Relaxed structures from a DFT study of these cases:
- HfCl4 adsorbed on a full inhibitor layer of acetylacetone (enol) (bound by Hacac → C5H7O2* + ½ H2; 2.5 per nm²) on bare Ru(0001)
- the reaction HfCl4 → HfCl3* + Cl* at a full inhibitor layer of acetylacetone (enol) (bound by Hacac → C5H7O2* + ½ H2; 2.5 per nm²) on bare Ru(0001)
- the reaction [C5H6O2]H* + HfCl4 → [C5H6O2]HfCl3* + HCl at a full inhibitor layer of acetylacetone (enol) (bound by Hacac → C5H7O2* + ½ H2; 2.5 per nm²) on bare Ru(0001)
- HfCl4 adsorbed on a full inhibitor layer of acetylacetone (enol) (bound by Hacac → C5H7O2* + ½ H2; 2.5 per nm²), less one molecule per cell, on bare Ru(0001)
- the reaction HfCl4 → HfCl3* + Cl* at a full inhibitor layer of acetylacetone (enol) (bound by Hacac → C5H7O2* + ½ H2; 2.5 per nm²), less one molecule per cell, on bare Ru(0001)

They can include metastable forms and reference structures, such as a clean host or a free molecule. Learned potentials proposed many of the starting structures, and made any amorphous part.

A slab (C15Cl4H21HfO6Ru100), relaxed in r2SCAN+rVV10 with the first 50 atoms held:
147
Lattice="13.485 0 0 -6.7425 11.6784 0 0 0 27.5" pbc="T T F"
Ru 0 1.557 6
Ru 2.697 1.557 6
Ru 5.394 1.557 6
Ru 8.091 1.557 6
Ru 10.788 1.557 6
Ru -1.349 3.893 6
Ru 1.348 3.893 6
Ru 4.045 3.893 6
Ru 6.742 3.893 6
Ru 9.439 3.893 6
Ru -2.697 6.229 6
Ru 0 6.229 6
Ru 2.697 6.229 6
Ru 5.394 6.229 6
Ru 8.091 6.229 6
Ru -4.046 8.564 6
Ru -1.349 8.564 6
Ru 1.348 8.564 6
Ru 4.045 8.564 6
Ru 6.742 8.564 6
Ru -5.394 10.9 6
Ru -2.697 10.9 6
Ru 0 10.9 6
Ru 2.697 10.9 6
Ru 5.394 10.9 6
Ru 1.348 0.779 8.126
Ru 4.045 0.779 8.126
Ru 6.742 0.779 8.126
Ru 9.439 0.779 8.126
Ru 12.136 0.779 8.126
Ru 0 3.114 8.126
Ru 2.697 3.114 8.126
Ru 5.394 3.114 8.126
Ru 8.091 3.114 8.126
Ru 10.788 3.114 8.126
Ru -1.349 5.45 8.126
Ru 1.348 5.45 8.126
Ru 4.045 5.45 8.126
Ru 6.742 5.45 8.126
Ru 9.439 5.45 8.126
Ru -2.697 7.786 8.126
Ru 0 7.786 8.126
Ru 2.697 7.786 8.126
Ru 5.394 7.786 8.126
Ru 8.091 7.786 8.126
Ru -4.046 10.121 8.126
Ru -1.349 10.121 8.126
Ru 1.348 10.121 8.126
Ru 4.045 10.121 8.126
Ru 6.742 10.121 8.126
Ru 2.689 1.552 10.247
Ru 10.788 1.556 10.246
Ru -1.344 3.896 10.244
Ru 1.36 3.898 10.25
Ru 4.047 3.89 10.233
Ru -2.709 6.229 10.25
Ru 2.708 6.223 10.246
Ru 5.397 6.226 10.238
Ru -1.35 8.57 10.246
Ru -5.401 10.901 10.243
Ru 0.011 10.913 10.25
Ru 2.709 10.904 10.229
Ru 8.098 1.546 10.265
Ru 0.005 1.552 10.254
Ru 5.396 1.56 10.254
Ru 6.746 3.892 10.26
Ru 9.441 3.898 10.253
Ru 0.01 6.221 10.26
Ru 8.092 6.24 10.262
Ru -4.055 8.558 10.258
Ru 1.352 8.577 10.251
Ru 4.042 8.559 10.276
Ru 6.741 8.565 10.278
Ru -2.703 10.902 10.255
Ru 5.381 10.902 10.258
Ru 1.308 0.805 12.283
Ru 4.03 0.796 12.312
Ru 6.69 0.777 12.307
Ru 12.168 0.774 12.287
Ru 0.013 3.085 12.283
Ru 2.678 3.094 12.268
Ru 5.408 3.108 12.26
Ru 8.096 3.108 12.316
Ru 10.842 3.109 12.273
Ru -1.33 5.437 12.272
Ru 6.75 5.425 12.28
Ru 9.48 5.423 12.349
Ru -2.655 7.779 12.295
Ru -0.014 7.799 12.257
Ru 2.674 7.799 12.307
Ru 5.375 7.77 12.33
Ru -4.041 10.134 12.296
Ru -1.355 10.117 12.254
Ru 4.072 10.129 12.291
Ru 6.693 10.153 12.305
Ru 4.092 5.366 12.434
Ru 1.304 5.454 12.364
Ru 8.065 7.826 12.424
Ru 1.307 10.111 12.363
Ru 9.509 0.816 12.451
C 9.452 1.687 14.446
C 4.829 5.8 14.43
O 2.587 7.511 14.399
O -2.755 7.73 14.403
O -4.133 9.805 14.449
C 1.149 11.345 14.434
C 9.191 0.285 14.531
O 6.783 0.511 14.541
O 8.372 2.626 14.525
H 6.899 5.09 14.522
C 3.488 5.316 14.528
C 9.802 5.541 14.512
C 2.339 6.198 14.454
C -3.839 6.961 14.462
O 5.055 7.202 14.517
C 8.201 9.01 14.464
C 0.94 9.954 14.526
H 7.564 2.082 14.623
C 1.008 5.715 14.55
H 4.109 7.574 14.594
C 8.353 7.604 14.577
H -3.368 9.136 14.558
H 6.789 10.659 14.604
Cl 3.878 1.215 14.737
H 11.05 3.146 14.671
H -2.685 5.244 14.829
H 0.259 6.451 14.836
H -0.061 9.622 14.806
H 3.332 4.32 14.933
H 1.735 9.337 14.925
H 3.231 11.337 14.949
H 0.868 4.73 14.983
H 9.011 4.971 14.991
H 7.538 7.052 15.023
H 5.672 3.961 15.107
C 5.939 5.019 15.064
C 7.065 9.726 15.124
H 11.457 1.505 15.169
C 10.653 2.241 15.153
H 6.193 9.084 15.21
H 6.117 5.379 16.085
H 7.402 10.032 16.122
H 10.374 2.512 16.178
Hf 5.686 0.486 16.319
Cl -2.038 10.155 16.931
Cl 7.743 0.338 17.465
Cl 4.97 2.313 17.6

A slab (C15Cl4H21HfO6Ru100), relaxed in r2SCAN+rVV10 with the first 50 atoms held:
147
Lattice="13.485 0 0 -6.7425 11.6784 0 0 0 27.5" pbc="T T F"
Ru 0 1.557 6
Ru 2.697 1.557 6
Ru 5.394 1.557 6
Ru 8.091 1.557 6
Ru 10.788 1.557 6
Ru -1.349 3.893 6
Ru 1.348 3.893 6
Ru 4.045 3.893 6
Ru 6.742 3.893 6
Ru 9.439 3.893 6
Ru -2.697 6.229 6
Ru 0 6.229 6
Ru 2.697 6.229 6
Ru 5.394 6.229 6
Ru 8.091 6.229 6
Ru -4.046 8.564 6
Ru -1.349 8.564 6
Ru 1.348 8.564 6
Ru 4.045 8.564 6
Ru 6.742 8.564 6
Ru -5.394 10.9 6
Ru -2.697 10.9 6
Ru 0 10.9 6
Ru 2.697 10.9 6
Ru 5.394 10.9 6
Ru 1.348 0.779 8.126
Ru 4.045 0.779 8.126
Ru 6.742 0.779 8.126
Ru 9.439 0.779 8.126
Ru 12.136 0.779 8.126
Ru 0 3.114 8.126
Ru 2.697 3.114 8.126
Ru 5.394 3.114 8.126
Ru 8.091 3.114 8.126
Ru 10.788 3.114 8.126
Ru -1.349 5.45 8.126
Ru 1.348 5.45 8.126
Ru 4.045 5.45 8.126
Ru 6.742 5.45 8.126
Ru 9.439 5.45 8.126
Ru -2.697 7.786 8.126
Ru 0 7.786 8.126
Ru 2.697 7.786 8.126
Ru 5.394 7.786 8.126
Ru 8.091 7.786 8.126
Ru -4.046 10.121 8.126
Ru -1.349 10.121 8.126
Ru 1.348 10.121 8.126
Ru 4.045 10.121 8.126
Ru 6.742 10.121 8.126
Ru 2.703 1.545 10.22
Ru -0.001 1.553 10.238
Ru -1.349 3.903 10.246
Ru 1.35 3.905 10.24
Ru -2.708 6.23 10.247
Ru 2.71 6.213 10.245
Ru 5.393 6.226 10.236
Ru -4.049 8.557 10.25
Ru 1.345 8.574 10.239
Ru 2.704 10.915 10.231
Ru 5.395 1.556 10.263
Ru 8.1 1.557 10.25
Ru 10.792 1.557 10.252
Ru 4.052 3.886 10.26
Ru 6.742 3.885 10.257
Ru 9.44 3.896 10.261
Ru 0.007 6.223 10.259
Ru 8.09 6.237 10.257
Ru -1.352 8.57 10.26
Ru 4.042 8.557 10.257
Ru 6.739 8.569 10.272
Ru -5.393 10.897 10.251
Ru -2.694 10.905 10.262
Ru 0.002 10.904 10.256
Ru 5.393 10.901 10.253
Ru 12.165 0.733 12.267
Ru 1.351 0.792 12.293
Ru 4.069 0.816 12.334
Ru 6.761 0.771 12.32
Ru 0.02 3.095 12.275
Ru 2.702 3.076 12.287
Ru 5.397 3.081 12.302
Ru 8.077 3.117 12.313
Ru 10.829 3.119 12.298
Ru 6.736 5.418 12.276
Ru 9.454 5.433 12.336
Ru -1.337 5.455 12.267
Ru 1.301 5.473 12.349
Ru -2.676 7.763 12.293
Ru -0.011 7.787 12.261
Ru 2.665 7.787 12.282
Ru 5.364 7.783 12.314
Ru -4.044 10.144 12.293
Ru 1.399 10.098 12.298
Ru 4.082 10.128 12.267
Ru 6.706 10.142 12.304
Ru 9.526 0.802 12.428
Ru 4.074 5.382 12.424
Ru 8.045 7.805 12.383
Ru -1.352 10.114 12.355
Cl 1.206 2.294 14.246
H 11.305 3.436 14.276
H 6.918 5.265 14.348
O 7.112 0.502 14.427
C 9.592 1.991 14.377
C 4.821 5.913 14.403
C 2.333 6.224 14.441
C -4.003 6.962 14.433
O 2.551 7.539 14.372
O -2.899 7.696 14.373
C 8.098 9.045 14.442
O -4.222 9.787 14.415
C 1.647 10.089 14.446
C 1.539 11.509 14.432
O 8.448 2.815 14.501
C 3.505 5.375 14.532
C 9.637 5.549 14.507
C 1.003 5.738 14.532
O 5.005 7.316 14.48
H -3.473 9.098 14.537
H 6.723 10.732 14.54
C 9.483 0.591 14.577
C 8.21 7.638 14.551
H 4.038 7.653 14.554
H 2.649 9.767 14.719
Hf 5.041 0.608 14.823
H 0.262 6.485 14.813
H 7.709 2.294 14.889
C 10.83 2.649 14.913
H 3.39 4.379 14.947
C 5.986 5.172 14.948
H -2.854 5.286 14.857
H 0.883 9.493 14.913
Cl -1.38 9.897 14.897
H 10.344 0.07 14.977
H 5.759 4.115 15.02
H 0.854 4.76 14.974
H 8.847 4.976 14.974
H 7.377 7.117 14.99
H 11.605 1.905 15.095
C 6.982 9.806 15.085
H 6.097 9.189 15.207
H 10.583 3.171 15.843
H 6.249 5.542 15.948
H 7.348 10.149 16.06
Cl 3.144 0.478 16.24
Cl 5.931 2.244 16.402

A slab (C15Cl4H21HfO6Ru100), relaxed in r2SCAN+rVV10 with the first 50 atoms held:
147
Lattice="13.485 0 0 -6.7425 11.6784 0 0 0 27.5" pbc="T T F"
Ru 0 1.557 6
Ru 2.697 1.557 6
Ru 5.394 1.557 6
Ru 8.091 1.557 6
Ru 10.788 1.557 6
Ru -1.349 3.893 6
Ru 1.348 3.893 6
Ru 4.045 3.893 6
Ru 6.742 3.893 6
Ru 9.439 3.893 6
Ru -2.697 6.229 6
Ru 0 6.229 6
Ru 2.697 6.229 6
Ru 5.394 6.229 6
Ru 8.091 6.229 6
Ru -4.046 8.564 6
Ru -1.349 8.564 6
Ru 1.348 8.564 6
Ru 4.045 8.564 6
Ru 6.742 8.564 6
Ru -5.394 10.9 6
Ru -2.697 10.9 6
Ru 0 10.9 6
Ru 2.697 10.9 6
Ru 5.394 10.9 6
Ru 1.348 0.779 8.126
Ru 4.045 0.779 8.126
Ru 6.742 0.779 8.126
Ru 9.439 0.779 8.126
Ru 12.136 0.779 8.126
Ru 0 3.114 8.126
Ru 2.697 3.114 8.126
Ru 5.394 3.114 8.126
Ru 8.091 3.114 8.126
Ru 10.788 3.114 8.126
Ru -1.349 5.45 8.126
Ru 1.348 5.45 8.126
Ru 4.045 5.45 8.126
Ru 6.742 5.45 8.126
Ru 9.439 5.45 8.126
Ru -2.697 7.786 8.126
Ru 0 7.786 8.126
Ru 2.697 7.786 8.126
Ru 5.394 7.786 8.126
Ru 8.091 7.786 8.126
Ru -4.046 10.121 8.126
Ru -1.349 10.121 8.126
Ru 1.348 10.121 8.126
Ru 4.045 10.121 8.126
Ru 6.742 10.121 8.126
Ru 0 1.555 10.226
Ru 2.698 1.552 10.228
Ru 5.386 1.564 10.249
Ru 4.046 3.888 10.247
Ru 2.708 6.221 10.246
Ru 5.393 6.23 10.238
Ru -4.049 8.557 10.249
Ru -1.348 8.566 10.246
Ru 1.347 8.575 10.245
Ru -5.393 10.903 10.248
Ru -2.691 10.902 10.228
Ru 0.006 10.905 10.243
Ru 2.711 10.908 10.232
Ru 8.103 1.557 10.259
Ru 10.786 1.551 10.268
Ru -1.346 3.901 10.256
Ru 1.351 3.901 10.255
Ru 6.743 3.89 10.252
Ru 9.438 3.899 10.261
Ru -2.708 6.23 10.254
Ru 0.009 6.226 10.26
Ru 8.093 6.238 10.26
Ru 4.04 8.563 10.267
Ru 6.741 8.562 10.274
Ru 5.377 10.902 10.262
Ru 1.361 0.791 12.28
Ru 4.052 0.787 12.322
Ru 6.714 0.769 12.29
Ru 12.174 0.77 12.308
Ru 0.009 3.094 12.29
Ru 2.745 3.08 12.282
Ru 5.378 3.089 12.292
Ru 8.071 3.109 12.317
Ru 10.806 3.126 12.28
Ru 6.741 5.421 12.278
Ru 9.473 5.44 12.347
Ru -1.332 5.454 12.274
Ru -2.66 7.791 12.301
Ru -0.014 7.803 12.261
Ru 2.663 7.795 12.297
Ru 5.358 7.78 12.314
Ru -1.363 10.134 12.268
Ru 1.336 10.097 12.324
Ru 4.054 10.126 12.285
Ru 6.707 10.115 12.307
Ru -4.02 10.154 12.284
Ru 4.079 5.379 12.42
Ru 1.309 5.453 12.354
Ru 8.066 7.802 12.388
Ru 9.492 0.823 12.463
Cl 0.086 1.556 14.228
H 6.411 10.488 14.272
O 6.843 0.479 14.375
H 6.945 5.264 14.355
C 4.841 5.917 14.404
C 2.348 6.191 14.447
O 2.537 7.513 14.388
O -2.809 7.789 14.401
C 8.132 9.059 14.409
O -4.217 9.856 14.42
C 9.415 1.829 14.451
O 8.336 2.753 14.461
C 3.535 5.364 14.532
C 1.041 5.644 14.547
C 9.759 5.599 14.509
C -3.89 7.02 14.451
O 5.007 7.322 14.479
C 8.296 7.657 14.549
C 1.112 10.003 14.511
C 1.211 11.409 14.453
C 9.208 0.425 14.585
H 11.108 3.227 14.561
H 4.04 7.651 14.559
H -3.44 9.212 14.57
H -2.731 5.317 14.846
H 0.261 6.34 14.848
H 0.153 9.599 14.819
Hf 4.869 0.899 14.923
H 1.968 9.475 14.907
H 7.582 2.416 15.005
H 3.43 4.369 14.951
H 0.96 4.646 14.967
H 8.968 5.024 14.981
C 6.012 5.19 14.959
H 7.483 7.11 14.999
C 6.943 9.774 14.958
H 3.278 11.528 15.017
C 10.596 2.442 15.144
H 5.783 4.136 15.061
H 6.196 9.068 15.309
H 11.336 1.686 15.385
Cl 2.917 1.949 15.822
H 7.284 10.429 15.765
H 6.275 5.586 15.949
H 10.246 2.922 16.064
Cl -1.94 10.545 16.112
Cl 6.164 2.267 16.524

A slab (C15H21O6Ru100), relaxed in r2SCAN+rVV10 with the first 50 atoms held:
142
Lattice="13.485 0 0 -6.7425 11.6784 0 0 0 25" pbc="T T F"
Ru 0 1.557 6
Ru 2.697 1.557 6
Ru 5.394 1.557 6
Ru 8.091 1.557 6
Ru 10.788 1.557 6
Ru -1.349 3.893 6
Ru 1.348 3.893 6
Ru 4.045 3.893 6
Ru 6.742 3.893 6
Ru 9.439 3.893 6
Ru -2.697 6.229 6
Ru 0 6.229 6
Ru 2.697 6.229 6
Ru 5.394 6.229 6
Ru 8.091 6.229 6
Ru -4.046 8.564 6
Ru -1.349 8.564 6
Ru 1.348 8.564 6
Ru 4.045 8.564 6
Ru 6.742 8.564 6
Ru -5.394 10.9 6
Ru -2.697 10.9 6
Ru 0 10.9 6
Ru 2.697 10.9 6
Ru 5.394 10.9 6
Ru 1.348 0.779 8.126
Ru 4.045 0.779 8.126
Ru 6.742 0.779 8.126
Ru 9.439 0.779 8.126
Ru 12.136 0.779 8.126
Ru 0 3.114 8.126
Ru 2.697 3.114 8.126
Ru 5.394 3.114 8.126
Ru 8.091 3.114 8.126
Ru 10.788 3.114 8.126
Ru -1.349 5.45 8.126
Ru 1.348 5.45 8.126
Ru 4.045 5.45 8.126
Ru 6.742 5.45 8.126
Ru 9.439 5.45 8.126
Ru -2.697 7.786 8.126
Ru 0 7.786 8.126
Ru 2.697 7.786 8.126
Ru 5.394 7.786 8.126
Ru 8.091 7.786 8.126
Ru -4.046 10.121 8.126
Ru -1.349 10.121 8.126
Ru 1.348 10.121 8.126
Ru 4.045 10.121 8.126
Ru 6.742 10.121 8.126
Ru 5.39 1.561 10.249
Ru -1.345 3.893 10.247
Ru 1.353 3.897 10.241
Ru 4.043 3.896 10.243
Ru 6.748 3.894 10.25
Ru 2.707 6.22 10.245
Ru 5.395 6.226 10.239
Ru -1.353 8.568 10.247
Ru 1.351 8.573 10.247
Ru -2.703 10.905 10.248
Ru 0.012 10.912 10.243
Ru 2.714 10.904 10.227
Ru 0.003 1.554 10.252
Ru 2.692 1.553 10.253
Ru 8.098 1.551 10.261
Ru 10.787 1.552 10.253
Ru 9.439 3.898 10.257
Ru -2.709 6.228 10.251
Ru 0.008 6.218 10.258
Ru 8.091 6.241 10.263
Ru -4.053 8.56 10.256
Ru 4.045 8.558 10.273
Ru 6.743 8.566 10.281
Ru -5.398 10.9 10.252
Ru 5.382 10.905 10.259
Ru 1.338 0.808 12.292
Ru 4.016 0.811 12.282
Ru 6.689 0.781 12.295
Ru 12.166 0.776 12.292
Ru 0.015 3.083 12.287
Ru 2.704 3.068 12.282
Ru 5.373 3.093 12.267
Ru 8.088 3.109 12.32
Ru 10.839 3.107 12.278
Ru -1.332 5.433 12.271
Ru 6.745 5.423 12.278
Ru -2.655 7.78 12.297
Ru -0.012 7.789 12.252
Ru 2.673 7.806 12.303
Ru 5.373 7.771 12.329
Ru -1.354 10.138 12.261
Ru 1.306 10.1 12.317
Ru 4.065 10.13 12.29
Ru -4.03 10.154 12.311
Ru 6.694 10.157 12.315
Ru 4.087 5.375 12.434
Ru 9.476 5.425 12.351
Ru 1.299 5.455 12.361
Ru 8.068 7.818 12.413
Ru 9.495 0.803 12.462
O 6.767 0.653 14.4
C 4.806 5.81 14.432
C 2.315 6.233 14.447
O 2.566 7.546 14.402
O -2.767 7.728 14.412
C 0.776 10.066 14.447
C 1.036 11.469 14.444
C 9.392 1.724 14.456
O 8.293 2.627 14.504
H 6.87 5.086 14.53
C 3.459 5.342 14.521
C 9.78 5.542 14.516
C 0.984 5.748 14.541
C -3.858 6.961 14.462
O 5.042 7.211 14.526
C 8.205 9.02 14.459
O -4.122 9.8 14.476
H 6.708 10.622 14.457
C 9.121 0.325 14.562
H 7.49 2.004 14.58
H 11.02 3.168 14.605
H 4.099 7.591 14.595
C 8.338 7.611 14.57
H -3.366 9.107 14.553
H -0.255 9.808 14.704
H -2.71 5.244 14.841
H 0.231 6.484 14.816
H 3.287 4.344 14.91
H 1.517 9.408 14.891
H 0.842 4.765 14.978
H 8.982 4.97 14.982
H 7.514 7.064 15.005
H 3.139 11.356 14.986
C 10.598 2.301 15.134
H 5.641 3.957 15.094
C 5.907 5.016 15.067
C 7.043 9.745 15.054
H 11.388 1.553 15.2
H 6.203 9.075 15.21
H 7.365 10.18 16.008
H 10.322 2.645 16.138
H 6.086 5.372 16.09
